Relaxed structures from a DFT study of the gas-phase silylation Rh(CH2CHCH2)3 + SiH2Cl2 → Rh(CH2CHCH2)2(SiHCl2) + CH3CHCH2

They can include metastable forms and fragments. Learned potentials proposed many of the starting structures.

A free molecule (6 C, 2 Cl, 11 H, 1 Rh and 1 Si atoms, singlet), relaxed in ωB97X-D3(BJ):
21
pbc="F F F"
Rh 0.219 -0.046 0.093
C 1.148 -1.917 0.752
H 2.099 -1.807 0.216
H 1.221 -2.188 1.808
C -0.027 -2.187 0.039
H -0.902 -2.571 0.571
C -0.216 -1.626 -1.263
H -1.171 -1.804 -1.763
H 0.638 -1.54 -1.947
C 0.316 1.955 -0.616
H 1.168 1.894 -1.303
H -0.513 2.556 -1
C 0.545 1.954 0.798
H -0.235 2.352 1.456
C 1.561 1.157 1.339
H 2.491 1.004 0.777
H 1.625 1.013 2.42
Cl -3.21 -1.043 0.213
Si -1.909 0.441 -0.438
H -2.413 1.645 0.265
Cl -2.436 0.759 -2.418

The products' complex (9 C, 2 Cl, 17 H, 1 Rh and 1 Si atoms, singlet), relaxed in ωB97X-D3(BJ):
30
pbc="F F F"
Rh -0.183 -0.246 -0.038
C -2.127 0.287 0.695
H -2.144 1.376 0.806
H -3.035 -0.118 0.237
C -1.484 -0.523 1.686
H -1.813 -1.563 1.782
C -0.294 -0.141 2.309
H 0.234 -0.871 2.93
H -0.077 0.906 2.52
C 1.803 -0.994 -0.715
H 1.697 -1.01 -1.803
H 2.707 -0.529 -0.317
C 1.13 -1.932 0.075
H 1.464 -2.128 1.098
C -0.157 -2.382 -0.367
H -0.75 -3.007 0.308
H -0.257 -2.665 -1.42
C 0.222 1.703 -1.056
H -0.725 2.104 -1.416
H 0.992 1.546 -1.817
C 0.573 1.855 0.279
H -0.172 2.326 0.928
C 1.997 1.97 0.767
H 2.711 1.611 0.013
H 2.229 3.032 0.963
Cl -2.651 1.041 -2.596
Si -1.411 -0.52 -1.957
H -2.395 -1.63 -1.944
H 2.168 1.417 1.703
Cl -0.253 -0.917 -3.652
